Relaxed surfaces of LaOs2B2 (Fddd)

Miller indices refer to the conventional cell with roughly a = 6.6 Å, b = 9.2 Å, c = 10.2 Å. A slab's termination, or an adsorbate's site, needn't be the most stable one. Unless it was free, the lattice is the bulk crystal's, which may come from another functional.

A (111) slab with N added as an adsorbate (8 B, 4 La, 1 N and 8 Os atoms), relaxed in RPBE with the first 11 atoms held:
21
Lattice="5.6949 0 0 -1.9364 5.791 0 0 0 23.995" pbc="T T F"
La 4.315 1.185 6.637
B 2.891 3.562 7.11
Os 1.477 2.067 7.243
B 2.043 0.31 8.161
Os -1.276 4.431 8.197
Os 1.556 4.587 8.367
B 0.084 2.908 8.643
Os 0.507 1.052 9.626
B 3.014 5.124 9.807
La 3.364 2.177 10.179
La 0.509 4.379 11.316
B 0.9 1.377 11.69
Os 3.363 5.456 11.901
B 3.811 3.619 12.842
Os 2.389 1.961 13.116
Os -0.473 2.131 13.228
B 3.868 0.421 13.332
B 0.999 3.019 14.294
Os 2.51 4.45 14.392
La -0.246 5.619 15.068
N 3.295 4.875 15.899

A (111) slab with N added as an adsorbate (8 B, 4 La, 1 N and 8 Os atoms), relaxed in RPBE with the first 11 atoms held:
21
Lattice="5.6949 0 0 -1.9364 5.791 0 0 0 23.995" pbc="T T F"
La 4.315 1.185 6.637
B 2.891 3.562 7.11
Os 1.477 2.067 7.243
B 2.043 0.31 8.161
Os -1.276 4.431 8.197
Os 1.556 4.587 8.367
B 0.084 2.908 8.643
Os 0.507 1.052 9.626
B 3.014 5.124 9.807
La 3.364 2.177 10.179
La 0.509 4.379 11.316
B 0.837 1.427 11.71
Os 3.353 5.485 11.854
B 3.765 3.66 12.877
Os 2.284 1.975 13.165
B 3.739 0.443 13.306
Os -0.582 2.104 13.26
Os 2.379 4.51 14.259
B 0.833 2.84 14.584
La -0.551 5.433 14.937
N 1.136 3.78 15.616

A (111) slab (8 B, 4 La and 8 Os atoms), relaxed in RPBE with the first 11 atoms held:
20
Lattice="5.6949 0 0 -1.9364 5.791 0 0 0 23.995" pbc="T T F"
La 4.315 1.185 6.637
B 2.891 3.562 7.11
Os 1.477 2.067 7.243
B 2.043 0.31 8.161
Os -1.276 4.431 8.197
Os 1.556 4.587 8.367
B 0.084 2.908 8.643
Os 0.507 1.052 9.626
B 3.014 5.124 9.807
La 3.364 2.177 10.179
La 0.509 4.379 11.316
B 0.853 1.432 11.688
Os 3.362 5.505 11.869
B 3.782 3.648 12.852
Os 2.305 1.967 13.131
B 3.755 0.453 13.333
Os -0.558 2.122 13.301
Os 2.387 4.486 14.249
B 0.971 2.992 14.386
La -0.453 5.374 14.86
